Relaxed point defects in Ga11K31Te12 (P3)

Each is one defect in a periodic cell, named by the atoms that it adds and removes. Nearby atoms may have rearranged, and its site needn't be the most stable one. Unless it was free, the lattice is the bulk crystal's, which may come from another functional.

One Te vacancy (Ga22K62Te23), relaxed in r2SCAN:
107
Lattice="-9.8892 0 0 4.9446 -8.5643 0 0 0 54.0924" pbc="T T T"
Ga -5.612 -6.856 0.122
K 0.095 -5.656 0.079
Ga -0.997 -1.497 0.103
Ga -8.023 -0.16 0.08
Ga 2.552 -8.3 1.439
Ga 1.128 -2.297 1.429
Ga -3.377 -6.526 1.482
K -5.749 -0.503 2.279
Ga -9.784 -0.012 2.392
K -6.511 -5.094 2.736
K -2.095 -3.223 2.689
K 2.311 -8.549 4.832
K -3.366 -6.21 5.046
K 1.433 -2.548 4.973
Te -6.63 -5.611 6.34
Te -1.719 -3.041 6.323
K -4.975 -2.791 7.38
K 0.025 -5.769 7.499
K -0.286 -0.051 7.685
K 3.242 -5.656 9.878
K -1.744 -2.948 9.872
K -6.692 -0.016 9.998
Te -0.066 -5.741 11.123
Te -5.017 -2.849 11.114
Te -0.102 -0.022 11.146
K -3.383 -5.714 12.329
K 1.562 -2.881 12.329
K -3.363 -0.016 12.332
K -0.069 -5.727 14.668
K -5.015 -2.861 14.661
K -0.074 -0.014 14.68
Te -3.37 -5.729 15.896
Te 1.574 -2.859 15.898
Te -3.355 -0.012 15.906
K 3.22 -5.696 17.097
K -1.732 -2.887 17.098
K -6.636 -0.015 17.096
K 1.653 -8.542 19.441
K -3.362 -5.788 19.438
K 1.53 -2.823 19.439
Te 3.203 -5.668 20.669
Te -1.732 -2.918 20.672
Te -6.589 -0.002 20.665
K -5.003 -2.863 21.497
K -0.059 -5.715 21.843
K -0.055 -0.008 21.868
K -6.57 -5.378 24.379
K -2.007 -2.975 24.392
K -6.366 -0.219 24.37
Ga 4.921 -8.563 25.121
Ga 2.368 -8.359 25.871
Ga -3.514 -6.452 25.859
Ga 1.076 -2.314 25.863
Ga -5.749 -6.881 27.219
K -0.022 -5.708 27.178
Ga -1.08 -1.517 27.223
Ga -8.059 -0.156 27.215
Ga 2.425 -8.354 28.575
Ga -3.531 -6.495 28.566
Ga 1.059 -2.267 28.569
Ga 4.931 -8.56 29.502
K -6.652 -5.146 29.818
K -2.119 -3.167 29.825
K -6.098 -0.235 29.814
K 1.98 -8.487 32.128
K -3.409 -6.028 32.123
K 1.416 -2.589 32.125
Te -6.643 -5.544 33.354
Te -1.761 -2.965 33.357
Te -6.437 -0.027 33.352
K -4.945 -8.554 34.533
K -0.001 -5.7 34.547
K -4.946 -2.845 34.587
K -1.609 -8.556 36.888
K -6.597 -5.666 36.889
K -1.661 -2.867 36.89
Te -4.935 -8.55 38.074
Te 0.009 -5.696 38.138
Te -4.936 -2.841 38.164
K 1.669 -8.548 39.319
K -3.289 -5.705 39.319
K -8.238 -2.833 39.32
K -4.926 -8.547 41.643
K 0.018 -5.692 41.664
K -4.927 -2.837 41.673
Te 1.686 -8.544 42.893
Te -3.283 -5.706 42.893
Te -8.232 -2.824 42.894
K -1.602 -8.549 44.082
K -6.58 -5.667 44.087
K -1.643 -2.856 44.088
K 1.743 -8.51 46.427
K -3.272 -5.757 46.428
K -8.273 -2.795 46.428
Te -1.558 -8.534 47.65
Te -6.595 -5.64 47.664
Te -1.644 -2.886 47.666
K -4.918 -2.83 48.474
K 0.034 -5.687 48.841
K -4.909 -8.544 48.858
K -6.273 -0.173 51.335
K -6.477 -5.347 51.371
K -1.925 -2.956 51.364
Ga -4.897 -8.526 52.115
Ga -3.386 -6.428 52.848
Ga 1.158 -2.298 52.801
Ga 2.441 -8.315 52.853
